Relaxed structures from a DFT study of these cases:
- a 2-atom Ir cluster on Ti(0001)
- a single Ir adatom on Ti(0001)
- a 3-atom Ir cluster on Ti(0001)
- a 4-atom Ir cluster on Ti(0001)
- a 5-atom Ir cluster on Ti(0001)
- a 6-atom Ir cluster on Ti(0001)

They can include metastable forms and reference structures, such as a clean host or a free molecule. Learned potentials proposed many of the starting structures, and made any amorphous part.

A slab (IrTi64, net moment 13.5 μB), relaxed in PBEsol with the first 32 atoms held:
65
Lattice="11.6044 0 0 5.8022 10.0497 0 0 0 25.1666" pbc="T T F"
Ti 0 0 1.982
Ti 2.901 0 1.982
Ti 5.802 0 1.982
Ti 8.703 0 1.982
Ti 1.45 2.512 1.982
Ti 4.352 2.512 1.982
Ti 7.253 2.512 1.982
Ti 10.154 2.512 1.982
Ti 2.901 5.025 1.982
Ti 5.802 5.025 1.982
Ti 8.703 5.025 1.982
Ti 11.604 5.025 1.982
Ti 4.352 7.537 1.982
Ti 7.253 7.537 1.982
Ti 10.154 7.537 1.982
Ti 13.055 7.537 1.982
Ti 2.901 1.675 4.273
Ti 5.802 1.675 4.273
Ti 8.703 1.675 4.273
Ti 11.604 1.675 4.273
Ti 4.352 4.187 4.273
Ti 7.253 4.187 4.273
Ti 10.154 4.187 4.273
Ti 13.055 4.187 4.273
Ti 5.802 6.7 4.273
Ti 8.703 6.7 4.273
Ti 11.604 6.7 4.273
Ti 14.506 6.7 4.273
Ti 7.253 9.212 4.273
Ti 10.154 9.212 4.273
Ti 13.055 9.212 4.273
Ti 15.956 9.212 4.273
Ti 2.828 0.005 6.629
Ti 5.852 0.03 6.615
Ti 4.366 2.387 6.623
Ti 10.158 2.516 6.642
Ti 14.484 5.013 6.556
Ti 5.861 5.068 6.61
Ti 10.121 7.472 6.629
Ti 4.417 7.567 6.61
Ti 12.952 7.614 6.623
Ti 11.594 0.028 6.669
Ti 7.196 2.544 6.692
Ti 13.091 2.602 6.726
Ti 8.722 5.002 6.669
Ti 11.699 5.012 6.725
Ti 7.267 7.547 6.689
Ti 14.504 9.986 6.692
Ti 4.367 4.141 8.676
Ti 14.47 6.739 8.675
Ti 10.149 9.21 8.688
Ti 2.896 1.627 8.829
Ti 8.724 1.688 8.773
Ti 11.621 1.725 8.803
Ti 7.25 4.214 8.844
Ti 10.205 4.179 8.803
Ti 8.7 6.668 8.825
Ti 11.559 6.72 8.828
Ti 7.222 9.227 8.826
Ti 15.976 9.199 8.844
Ti 5.815 1.616 8.853
Ti 5.721 6.655 8.888
Ti 13.009 9.255 8.853
Ti 13.236 4.294 8.978
Ir 4.039 5.685 10.402

A slab (IrTi64, net moment 13.6 μB), relaxed in PBEsol with the first 32 atoms held:
65
Lattice="11.6044 0 0 5.8022 10.0497 0 0 0 25.1666" pbc="T T F"
Ti 0 0 1.982
Ti 2.901 0 1.982
Ti 5.802 0 1.982
Ti 8.703 0 1.982
Ti 1.45 2.512 1.982
Ti 4.352 2.512 1.982
Ti 7.253 2.512 1.982
Ti 10.154 2.512 1.982
Ti 2.901 5.025 1.982
Ti 5.802 5.025 1.982
Ti 8.703 5.025 1.982
Ti 11.604 5.025 1.982
Ti 4.352 7.537 1.982
Ti 7.253 7.537 1.982
Ti 10.154 7.537 1.982
Ti 13.055 7.537 1.982
Ti 2.901 1.675 4.273
Ti 5.802 1.675 4.273
Ti 8.703 1.675 4.273
Ti 11.604 1.675 4.273
Ti 4.352 4.187 4.273
Ti 7.253 4.187 4.273
Ti 10.154 4.187 4.273
Ti 13.055 4.187 4.273
Ti 5.802 6.7 4.273
Ti 8.703 6.7 4.273
Ti 11.604 6.7 4.273
Ti 14.506 6.7 4.273
Ti 7.253 9.212 4.273
Ti 10.154 9.212 4.273
Ti 13.055 9.212 4.273
Ti 15.956 9.212 4.273
Ti 2.858 0.032 6.621
Ti 5.867 0.026 6.626
Ti 4.352 2.416 6.64
Ti 10.161 2.516 6.64
Ti 5.831 5.014 6.58
Ti 14.476 5.032 6.596
Ti 10.171 7.479 6.626
Ti 7.343 7.595 6.641
Ti 15.94 7.569 6.598
Ti 1.489 2.55 6.697
Ti 7.234 2.571 6.707
Ti 8.65 5.022 6.705
Ti 11.635 5.02 6.691
Ti 13.001 7.574 6.658
Ti 5.795 10.007 6.696
Ti 14.532 10.035 6.691
Ti 4.357 4.181 8.722
Ti 5.82 6.716 8.723
Ti 10.165 9.216 8.69
Ti 2.897 1.637 8.84
Ti 5.823 1.643 8.833
Ti 8.719 1.702 8.796
Ti 11.595 1.69 8.787
Ti 10.147 4.176 8.795
Ti 8.753 6.713 8.832
Ti 11.587 6.699 8.832
Ti 14.536 6.693 8.786
Ti 13.057 9.244 8.831
Ti 7.293 9.252 8.841
Ti 13.114 4.226 8.875
Ti 7.164 4.252 8.915
Ti 15.962 9.159 8.877
Ir 4.441 5.822 10.416

A slab (IrTi64, net moment 4.7 μB), relaxed in r2SCAN+rVV10 with the first 32 atoms held:
65
Lattice="11.712 0 0 5.856 10.1429 0 0 0 25.4" pbc="T T F"
Ti 0 0 2
Ti 2.928 0 2
Ti 5.856 0 2
Ti 8.784 0 2
Ti 1.464 2.535 2
Ti 4.392 2.535 2
Ti 7.32 2.535 2
Ti 10.248 2.535 2
Ti 2.928 5.072 2
Ti 5.856 5.072 2
Ti 8.784 5.072 2
Ti 11.712 5.072 2
Ti 4.392 7.607 2
Ti 7.32 7.607 2
Ti 10.248 7.607 2
Ti 13.176 7.607 2
Ti 2.928 1.691 4.313
Ti 5.856 1.691 4.313
Ti 8.784 1.691 4.313
Ti 11.712 1.691 4.313
Ti 4.392 4.226 4.313
Ti 7.32 4.226 4.313
Ti 10.248 4.226 4.313
Ti 13.176 4.226 4.313
Ti 5.856 6.762 4.313
Ti 8.784 6.762 4.313
Ti 11.712 6.762 4.313
Ti 14.64 6.762 4.313
Ti 7.32 9.297 4.313
Ti 10.248 9.297 4.313
Ti 13.176 9.297 4.313
Ti 16.104 9.297 4.313
Ti 5.865 5.066 6.646
Ti 4.375 2.453 6.718
Ti 14.591 5.14 6.727
Ti 16.019 7.616 6.726
Ti 7.382 7.662 6.717
Ti 8.778 0.054 6.785
Ti 1.505 2.537 6.782
Ti 10.26 2.528 6.774
Ti 7.295 2.617 6.83
Ti 11.661 5.049 6.785
Ti 8.701 5.051 6.83
Ti 10.281 7.582 6.78
Ti 13.206 7.589 6.814
Ti 5.876 10.107 6.782
Ti 8.789 10.139 6.781
Ti 11.75 10.126 6.78
Ti 4.37 4.173 8.813
Ti 5.89 6.807 8.813
Ti 2.929 1.661 8.991
Ti 5.844 1.672 8.972
Ti 11.7 1.697 8.955
Ti 8.751 1.755 8.986
Ti 10.175 4.222 8.986
Ti 13.181 4.226 8.964
Ti 11.76 6.731 8.989
Ti 8.793 6.781 8.972
Ti 7.346 9.31 8.99
Ti 10.277 9.281 8.958
Ti 13.226 9.27 8.989
Ti 16.107 9.294 8.963
Ti 7.103 4.351 9.123
Ti 14.753 6.695 9.099
Ir 4.864 5.643 10.553

A slab (IrTi64, net moment 7 μB), relaxed in RPBE with the first 32 atoms held:
65
Lattice="11.8676 0 0 5.9338 10.2777 0 0 0 25.7376" pbc="T T F"
Ti 0 0 2.027
Ti 2.967 0 2.027
Ti 5.934 0 2.027
Ti 8.9 0 2.027
Ti 1.483 2.569 2.027
Ti 4.451 2.569 2.027
Ti 7.418 2.569 2.027
Ti 10.384 2.569 2.027
Ti 2.967 5.139 2.027
Ti 5.934 5.139 2.027
Ti 8.9 5.139 2.027
Ti 11.867 5.139 2.027
Ti 4.451 7.708 2.027
Ti 7.418 7.708 2.027
Ti 10.384 7.708 2.027
Ti 13.351 7.708 2.027
Ti 2.967 1.713 4.37
Ti 5.934 1.713 4.37
Ti 8.9 1.713 4.37
Ti 11.867 1.713 4.37
Ti 4.451 4.282 4.37
Ti 7.418 4.282 4.37
Ti 10.384 4.282 4.37
Ti 13.351 4.282 4.37
Ti 5.934 6.852 4.37
Ti 8.9 6.852 4.37
Ti 11.867 6.852 4.37
Ti 14.835 6.852 4.37
Ti 7.418 9.421 4.37
Ti 10.384 9.421 4.37
Ti 13.351 9.421 4.37
Ti 16.318 9.421 4.37
Ti 2.935 0.019 6.816
Ti 5.971 0.017 6.818
Ti 4.447 2.507 6.801
Ti 1.502 2.595 6.848
Ti 10.386 2.569 6.811
Ti 5.955 5.127 6.755
Ti 11.892 5.136 6.848
Ti 14.812 5.135 6.761
Ti 7.47 7.742 6.801
Ti 10.389 7.669 6.818
Ti 13.31 7.733 6.807
Ti 16.31 7.729 6.761
Ti 5.921 10.249 6.848
Ti 14.85 10.259 6.849
Ti 7.403 2.605 6.851
Ti 8.863 5.135 6.851
Ti 2.964 1.7 9.043
Ti 5.938 1.703 9.038
Ti 8.911 1.726 9.015
Ti 11.855 1.721 9.013
Ti 4.451 4.291 8.977
Ti 10.379 4.269 9.015
Ti 5.928 6.849 8.978
Ti 14.854 6.841 9.003
Ti 8.913 6.855 9.038
Ti 11.863 6.852 9.04
Ti 7.428 9.432 9.042
Ti 10.386 9.422 8.972
Ti 13.349 9.427 9.04
Ti 7.346 4.325 9.083
Ti 13.408 4.315 9.068
Ti 16.319 9.357 9.07
Ir 4.485 5.977 10.695

A slab (Ir2Ti64, net moment 12.2 μB), relaxed in PBEsol with the first 32 atoms held:
66
Lattice="11.6044 0 0 5.8022 10.0497 0 0 0 25.1666" pbc="T T F"
Ti 0 0 1.982
Ti 2.901 0 1.982
Ti 5.802 0 1.982
Ti 8.703 0 1.982
Ti 1.45 2.512 1.982
Ti 4.352 2.512 1.982
Ti 7.253 2.512 1.982
Ti 10.154 2.512 1.982
Ti 2.901 5.025 1.982
Ti 5.802 5.025 1.982
Ti 8.703 5.025 1.982
Ti 11.604 5.025 1.982
Ti 4.352 7.537 1.982
Ti 7.253 7.537 1.982
Ti 10.154 7.537 1.982
Ti 13.055 7.537 1.982
Ti 2.901 1.675 4.273
Ti 5.802 1.675 4.273
Ti 8.703 1.675 4.273
Ti 11.604 1.675 4.273
Ti 4.352 4.187 4.273
Ti 7.253 4.187 4.273
Ti 10.154 4.187 4.273
Ti 13.055 4.187 4.273
Ti 5.802 6.7 4.273
Ti 8.703 6.7 4.273
Ti 11.604 6.7 4.273
Ti 14.506 6.7 4.273
Ti 7.253 9.212 4.273
Ti 10.154 9.212 4.273
Ti 13.055 9.212 4.273
Ti 15.956 9.212 4.273
Ti 2.924 0.075 6.543
Ti 11.672 10.045 6.55
Ti 11.451 0.066 6.625
Ti 10.205 2.54 6.606
Ti 7.279 2.608 6.613
Ti 11.64 5.016 6.642
Ti 10.146 7.416 6.58
Ti 7.299 7.475 6.6
Ti 1.458 2.424 6.743
Ti 4.236 2.542 6.659
Ti 5.794 5.01 6.735
Ti 8.682 4.991 6.657
Ti 14.503 5.067 6.66
Ti 4.44 7.555 6.713
Ti 14.419 9.989 6.679
Ti 13.016 7.626 6.75
Ti 7.199 9.238 8.632
Ti 5.81 1.695 8.694
Ti 8.738 1.677 8.726
Ti 10.147 9.119 8.671
Ti 4.316 4.184 8.848
Ti 10.187 4.176 8.774
Ti 13.107 4.166 8.805
Ti 11.614 6.638 8.835
Ti 14.52 6.727 8.806
Ti 11.527 1.684 8.87
Ti 7.265 4.205 8.877
Ti 5.893 6.745 8.906
Ti 8.693 6.701 8.88
Ti 15.828 9.223 8.858
Ti 2.975 1.528 9.004
Ti 12.917 9.341 8.997
Ir 8.536 8.569 10.398
Ir 4.765 0.549 10.457

A slab (Ir2Ti64, net moment 12.2 μB), relaxed in PBEsol with the first 32 atoms held:
66
Lattice="11.6044 0 0 5.8022 10.0497 0 0 0 25.1666" pbc="T T F"
Ti 0 0 1.982
Ti 2.901 0 1.982
Ti 5.802 0 1.982
Ti 8.703 0 1.982
Ti 1.45 2.512 1.982
Ti 4.352 2.512 1.982
Ti 7.253 2.512 1.982
Ti 10.154 2.512 1.982
Ti 2.901 5.025 1.982
Ti 5.802 5.025 1.982
Ti 8.703 5.025 1.982
Ti 11.604 5.025 1.982
Ti 4.352 7.537 1.982
Ti 7.253 7.537 1.982
Ti 10.154 7.537 1.982
Ti 13.055 7.537 1.982
Ti 2.901 1.675 4.273
Ti 5.802 1.675 4.273
Ti 8.703 1.675 4.273
Ti 11.604 1.675 4.273
Ti 4.352 4.187 4.273
Ti 7.253 4.187 4.273
Ti 10.154 4.187 4.273
Ti 13.055 4.187 4.273
Ti 5.802 6.7 4.273
Ti 8.703 6.7 4.273
Ti 11.604 6.7 4.273
Ti 14.506 6.7 4.273
Ti 7.253 9.212 4.273
Ti 10.154 9.212 4.273
Ti 13.055 9.212 4.273
Ti 15.956 9.212 4.273
Ti 8.697 0.064 6.584
Ti 1.499 2.529 6.606
Ti 4.296 2.524 6.603
Ti 7.344 2.541 6.645
Ti 14.49 5.018 6.6
Ti 4.308 7.396 6.636
Ti 13.115 7.426 6.641
Ti 5.86 10.037 6.568
Ti 11.568 10.008 6.568
Ti 10.073 2.533 6.651
Ti 5.856 4.939 6.659
Ti 11.557 4.946 6.658
Ti 8.696 5.116 6.695
Ti 7.211 7.634 6.717
Ti 10.182 7.623 6.716
Ti 8.712 10.018 6.799
Ti 5.809 1.694 8.699
Ti 11.601 1.698 8.722
Ti 13.051 9.131 8.714
Ti 15.974 9.12 8.678
Ti 2.9 1.727 8.848
Ti 4.337 4.223 8.76
Ti 10.096 4.189 8.844
Ti 13.061 4.22 8.776
Ti 5.856 6.625 8.809
Ti 11.565 6.644 8.8
Ti 8.701 6.82 8.835
Ti 7.31 4.174 8.859
Ti 14.509 6.585 8.882
Ti 7.121 9.321 8.977
Ti 10.29 9.319 8.974
Ti 8.711 1.502 9.095
Ir 10.556 0.528 10.449
Ir 6.862 0.58 10.457

A slab (Ir2Ti64, net moment 6.9 μB), relaxed in r2SCAN+rVV10 with the first 32 atoms held:
66
Lattice="11.712 0 0 5.856 10.1429 0 0 0 25.4" pbc="T T F"
Ti 0 0 2
Ti 2.928 0 2
Ti 5.856 0 2
Ti 8.784 0 2
Ti 1.464 2.535 2
Ti 4.392 2.535 2
Ti 7.32 2.535 2
Ti 10.248 2.535 2
Ti 2.928 5.072 2
Ti 5.856 5.072 2
Ti 8.784 5.072 2
Ti 11.712 5.072 2
Ti 4.392 7.607 2
Ti 7.32 7.607 2
Ti 10.248 7.607 2
Ti 13.176 7.607 2
Ti 2.928 1.691 4.313
Ti 5.856 1.691 4.313
Ti 8.784 1.691 4.313
Ti 11.712 1.691 4.313
Ti 4.392 4.226 4.313
Ti 7.32 4.226 4.313
Ti 10.248 4.226 4.313
Ti 13.176 4.226 4.313
Ti 5.856 6.762 4.313
Ti 8.784 6.762 4.313
Ti 11.712 6.762 4.313
Ti 14.64 6.762 4.313
Ti 7.32 9.297 4.313
Ti 10.248 9.297 4.313
Ti 13.176 9.297 4.313
Ti 16.104 9.297 4.313
Ti 2.939 0.064 6.641
Ti 5.918 0.009 6.651
Ti 11.618 0.024 6.732
Ti 7.358 2.585 6.726
Ti 7.377 7.54 6.716
Ti 10.237 7.497 6.682
Ti 1.507 2.473 6.838
Ti 4.317 2.542 6.776
Ti 10.277 2.539 6.772
Ti 11.771 5.034 6.79
Ti 5.85 5.064 6.815
Ti 8.806 5.064 6.774
Ti 14.634 5.109 6.782
Ti 4.466 7.606 6.801
Ti 13.158 7.692 6.84
Ti 14.59 10.111 6.816
Ti 10.259 9.222 8.765
Ti 7.315 9.309 8.793
Ti 5.873 1.707 8.853
Ti 8.799 1.709 8.945
Ti 11.716 1.681 8.997
Ti 4.393 4.208 9.001
Ti 10.279 4.233 8.969
Ti 13.248 4.171 8.993
Ti 7.343 4.253 8.973
Ti 11.706 6.742 8.979
Ti 5.938 6.825 9.046
Ti 8.794 6.784 9.046
Ti 14.651 6.803 8.966
Ti 16.037 9.298 8.99
Ti 3.024 1.524 9.127
Ti 13.027 9.436 9.129
Ir 8.686 8.672 10.546
Ir 4.839 0.52 10.599

A slab (Ir2Ti64, net moment 9.1 μB), relaxed in RPBE with the first 32 atoms held:
66
Lattice="11.8676 0 0 5.9338 10.2777 0 0 0 25.7376" pbc="T T F"
Ti 0 0 2.027
Ti 2.967 0 2.027
Ti 5.934 0 2.027
Ti 8.9 0 2.027
Ti 1.483 2.569 2.027
Ti 4.451 2.569 2.027
Ti 7.418 2.569 2.027
Ti 10.384 2.569 2.027
Ti 2.967 5.139 2.027
Ti 5.934 5.139 2.027
Ti 8.9 5.139 2.027
Ti 11.867 5.139 2.027
Ti 4.451 7.708 2.027
Ti 7.418 7.708 2.027
Ti 10.384 7.708 2.027
Ti 13.351 7.708 2.027
Ti 2.967 1.713 4.37
Ti 5.934 1.713 4.37
Ti 8.9 1.713 4.37
Ti 11.867 1.713 4.37
Ti 4.451 4.282 4.37
Ti 7.418 4.282 4.37
Ti 10.384 4.282 4.37
Ti 13.351 4.282 4.37
Ti 5.934 6.852 4.37
Ti 8.9 6.852 4.37
Ti 11.867 6.852 4.37
Ti 14.835 6.852 4.37
Ti 7.418 9.421 4.37
Ti 10.384 9.421 4.37
Ti 13.351 9.421 4.37
Ti 16.318 9.421 4.37
Ti 4.474 2.623 6.733
Ti 7.384 7.69 6.746
Ti 8.851 0.008 6.832
Ti 11.833 0.078 6.79
Ti 7.457 2.585 6.779
Ti 10.382 2.557 6.785
Ti 13.245 2.586 6.78
Ti 8.892 5.109 6.771
Ti 11.85 5.208 6.831
Ti 10.443 7.767 6.815
Ti 8.952 10.236 6.76
Ti 11.842 10.217 6.818
Ti 3.025 5.067 6.859
Ti 5.892 5.163 6.942
Ti 4.526 7.7 6.862
Ti 13.415 7.666 6.853
Ti 2.925 1.763 8.909
Ti 5.95 1.706 8.963
Ti 8.926 1.715 9.01
Ti 7.461 4.261 9.027
Ti 10.393 4.265 8.981
Ti 13.341 4.32 9.019
Ti 14.946 6.784 9.031
Ti 8.925 6.863 8.956
Ti 7.375 9.44 8.95
Ti 13.329 9.391 9.037
Ti 16.294 9.419 9.015
Ti 11.804 1.751 9.05
Ti 11.867 6.91 9.062
Ti 4.457 4.126 9.169
Ti 6.062 6.914 9.155
Ti 10.256 9.522 9.319
Ir 4.397 1.349 10.717
Ir 8.526 8.38 10.733

A slab (Ir3Ti64, net moment 11.4 μB), relaxed in PBEsol with the first 32 atoms held:
67
Lattice="11.6044 0 0 5.8022 10.0497 0 0 0 25.1666" pbc="T T F"
Ti 0 0 1.982
Ti 2.901 0 1.982
Ti 5.802 0 1.982
Ti 8.703 0 1.982
Ti 1.45 2.512 1.982
Ti 4.352 2.512 1.982
Ti 7.253 2.512 1.982
Ti 10.154 2.512 1.982
Ti 2.901 5.025 1.982
Ti 5.802 5.025 1.982
Ti 8.703 5.025 1.982
Ti 11.604 5.025 1.982
Ti 4.352 7.537 1.982
Ti 7.253 7.537 1.982
Ti 10.154 7.537 1.982
Ti 13.055 7.537 1.982
Ti 2.901 1.675 4.273
Ti 5.802 1.675 4.273
Ti 8.703 1.675 4.273
Ti 11.604 1.675 4.273
Ti 4.352 4.187 4.273
Ti 7.253 4.187 4.273
Ti 10.154 4.187 4.273
Ti 13.055 4.187 4.273
Ti 5.802 6.7 4.273
Ti 8.703 6.7 4.273
Ti 11.604 6.7 4.273
Ti 14.506 6.7 4.273
Ti 7.253 9.212 4.273
Ti 10.154 9.212 4.273
Ti 13.055 9.212 4.273
Ti 15.956 9.212 4.273
Ti 8.815 0.002 6.523
Ti 5.825 0.091 6.547
Ti 10.15 2.612 6.52
Ti 1.583 2.567 6.591
Ti 7.082 2.564 6.629
Ti 2.945 5.051 6.637
Ti 5.811 5.1 6.649
Ti 13.04 7.372 6.576
Ti 10.212 7.492 6.609
Ti 5.762 9.915 6.637
Ti 2.748 0.061 6.651
Ti 4.373 2.411 6.72
Ti 11.556 4.952 6.738
Ti 7.351 7.541 6.71
Ti 8.749 4.963 6.782
Ti 15.863 7.616 6.781
Ti 11.644 1.698 8.601
Ti 8.638 1.767 8.624
Ti 13.079 9.11 8.595
Ti 10.11 9.228 8.657
Ti 4.397 4.156 8.768
Ti 7.172 4.211 8.845
Ti 13.133 4.196 8.82
Ti 5.807 6.768 8.816
Ti 2.896 1.698 8.892
Ti 14.467 6.646 8.881
Ti 8.792 6.725 8.889
Ti 11.58 6.709 8.908
Ti 7.148 9.211 8.886
Ti 10.182 4.006 9.017
Ti 5.857 1.498 9.069
Ti 15.875 9.405 9.055
Ir 10.175 1.573 10.43
Ir 11.508 8.657 10.406
Ir 7.722 0.43 10.455

A slab (Ir3Ti64, net moment 9.3 μB), relaxed in r2SCAN+rVV10 with the first 32 atoms held:
67
Lattice="11.712 0 0 5.856 10.1429 0 0 0 25.4" pbc="T T F"
Ti 0 0 2
Ti 2.928 0 2
Ti 5.856 0 2
Ti 8.784 0 2
Ti 1.464 2.535 2
Ti 4.392 2.535 2
Ti 7.32 2.535 2
Ti 10.248 2.535 2
Ti 2.928 5.072 2
Ti 5.856 5.072 2
Ti 8.784 5.072 2
Ti 11.712 5.072 2
Ti 4.392 7.607 2
Ti 7.32 7.607 2
Ti 10.248 7.607 2
Ti 13.176 7.607 2
Ti 2.928 1.691 4.313
Ti 5.856 1.691 4.313
Ti 8.784 1.691 4.313
Ti 11.712 1.691 4.313
Ti 4.392 4.226 4.313
Ti 7.32 4.226 4.313
Ti 10.248 4.226 4.313
Ti 13.176 4.226 4.313
Ti 5.856 6.762 4.313
Ti 8.784 6.762 4.313
Ti 11.712 6.762 4.313
Ti 14.64 6.762 4.313
Ti 7.32 9.297 4.313
Ti 10.248 9.297 4.313
Ti 13.176 9.297 4.313
Ti 16.104 9.297 4.313
Ti 5.877 0.081 6.637
Ti 10.268 2.605 6.61
Ti 14.737 10.132 6.619
Ti 2.803 0.046 6.74
Ti 1.569 2.574 6.718
Ti 7.165 2.574 6.732
Ti 10.294 7.547 6.707
Ti 13.142 7.469 6.688
Ti 4.416 2.453 6.832
Ti 11.673 5.032 6.845
Ti 2.975 5.082 6.781
Ti 5.861 5.138 6.773
Ti 7.404 7.603 6.811
Ti 5.819 10.036 6.762
Ti 8.811 4.99 6.874
Ti 16.043 7.697 6.862
Ti 8.728 1.769 8.732
Ti 13.202 9.221 8.726
Ti 11.745 1.717 8.767
Ti 10.225 9.299 8.766
Ti 4.458 4.185 8.948
Ti 2.94 1.678 9.02
Ti 7.261 4.211 9.008
Ti 13.22 4.245 8.97
Ti 5.842 6.843 8.972
Ti 8.862 6.777 9.027
Ti 14.615 6.777 9.013
Ti 7.259 9.312 9.018
Ti 10.296 4.052 9.127
Ti 11.699 6.792 9.063
Ti 5.916 1.496 9.189
Ti 16.005 9.51 9.189
Ir 11.611 8.784 10.535
Ir 7.78 0.472 10.584
Ir 10.235 1.666 10.565

A slab (Ir3Ti64, net moment 10.9 μB), relaxed in RPBE with the first 32 atoms held:
67
Lattice="11.8676 0 0 5.9338 10.2777 0 0 0 25.7376" pbc="T T F"
Ti 0 0 2.027
Ti 2.967 0 2.027
Ti 5.934 0 2.027
Ti 8.9 0 2.027
Ti 1.483 2.569 2.027
Ti 4.451 2.569 2.027
Ti 7.418 2.569 2.027
Ti 10.384 2.569 2.027
Ti 2.967 5.139 2.027
Ti 5.934 5.139 2.027
Ti 8.9 5.139 2.027
Ti 11.867 5.139 2.027
Ti 4.451 7.708 2.027
Ti 7.418 7.708 2.027
Ti 10.384 7.708 2.027
Ti 13.351 7.708 2.027
Ti 2.967 1.713 4.37
Ti 5.934 1.713 4.37
Ti 8.9 1.713 4.37
Ti 11.867 1.713 4.37
Ti 4.451 4.282 4.37
Ti 7.418 4.282 4.37
Ti 10.384 4.282 4.37
Ti 13.351 4.282 4.37
Ti 5.934 6.852 4.37
Ti 8.9 6.852 4.37
Ti 11.867 6.852 4.37
Ti 14.835 6.852 4.37
Ti 7.418 9.421 4.37
Ti 10.384 9.421 4.37
Ti 13.351 9.421 4.37
Ti 16.318 9.421 4.37
Ti 5.962 0.081 6.713
Ti 10.382 2.655 6.69
Ti 13.323 7.578 6.741
Ti 14.922 10.266 6.697
Ti 2.826 0.052 6.793
Ti 1.59 2.609 6.765
Ti 7.251 2.612 6.787
Ti 2.978 5.15 6.813
Ti 5.917 5.202 6.821
Ti 10.412 7.657 6.764
Ti 5.882 10.163 6.807
Ti 4.46 2.467 6.879
Ti 8.941 5.082 6.942
Ti 11.819 5.076 6.896
Ti 7.496 7.689 6.864
Ti 16.243 7.794 6.936
Ti 11.887 1.738 8.848
Ti 8.823 1.784 8.846
Ti 13.36 9.334 8.859
Ti 10.346 9.425 8.864
Ti 4.487 4.245 8.991
Ti 7.339 4.294 9.046
Ti 13.4 4.274 9.036
Ti 5.936 6.914 9.033
Ti 2.948 1.713 9.079
Ti 14.792 6.807 9.059
Ti 8.98 6.881 9.102
Ti 11.837 6.874 9.109
Ti 7.334 9.408 9.061
Ti 10.407 4.094 9.205
Ti 5.99 1.547 9.262
Ti 16.224 9.633 9.259
Ir 7.821 0.497 10.722
Ir 10.362 1.663 10.687
Ir 11.729 8.819 10.657

A slab (Ir4Ti64, net moment 10.6 μB), relaxed in PBEsol with the first 32 atoms held:
68
Lattice="11.6044 0 0 5.8022 10.0497 0 0 0 25.1666" pbc="T T F"
Ti 0 0 1.982
Ti 2.901 0 1.982
Ti 5.802 0 1.982
Ti 8.703 0 1.982
Ti 1.45 2.512 1.982
Ti 4.352 2.512 1.982
Ti 7.253 2.512 1.982
Ti 10.154 2.512 1.982
Ti 2.901 5.025 1.982
Ti 5.802 5.025 1.982
Ti 8.703 5.025 1.982
Ti 11.604 5.025 1.982
Ti 4.352 7.537 1.982
Ti 7.253 7.537 1.982
Ti 10.154 7.537 1.982
Ti 13.055 7.537 1.982
Ti 2.901 1.675 4.273
Ti 5.802 1.675 4.273
Ti 8.703 1.675 4.273
Ti 11.604 1.675 4.273
Ti 4.352 4.187 4.273
Ti 7.253 4.187 4.273
Ti 10.154 4.187 4.273
Ti 13.055 4.187 4.273
Ti 5.802 6.7 4.273
Ti 8.703 6.7 4.273
Ti 11.604 6.7 4.273
Ti 14.506 6.7 4.273
Ti 7.253 9.212 4.273
Ti 10.154 9.212 4.273
Ti 13.055 9.212 4.273
Ti 15.956 9.212 4.273
Ti 8.823 0.008 6.538
Ti 1.554 2.533 6.512
Ti 10.158 2.629 6.529
Ti 5.805 0.083 6.559
Ti 7.075 2.552 6.637
Ti 3.021 5.091 6.611
Ti 5.845 5.057 6.634
Ti 13.043 7.353 6.599
Ti 10.207 7.526 6.615
Ti 5.762 9.856 6.609
Ti 2.733 0.097 6.697
Ti 11.489 5.019 6.661
Ti 7.373 7.532 6.696
Ti 15.857 7.604 6.742
Ti 4.323 2.426 6.792
Ti 8.727 4.938 6.826
Ti 11.652 1.597 8.563
Ti 8.648 1.755 8.635
Ti 13.053 9.117 8.606
Ti 13.116 4.229 8.653
Ti 10.082 9.254 8.691
Ti 4.428 4.203 8.819
Ti 5.807 6.729 8.771
Ti 7.168 4.165 8.883
Ti 8.808 6.713 8.9
Ti 11.564 6.711 8.919
Ti 14.499 6.675 8.909
Ti 7.138 9.156 8.9
Ti 2.736 1.805 9.007
Ti 5.831 1.511 9.076
Ti 10.283 4.021 9.086
Ti 15.852 9.344 9.068
Ir 12.285 2.949 10.436
Ir 11.47 8.643 10.429
Ir 7.651 0.432 10.474
Ir 10.102 1.412 10.468
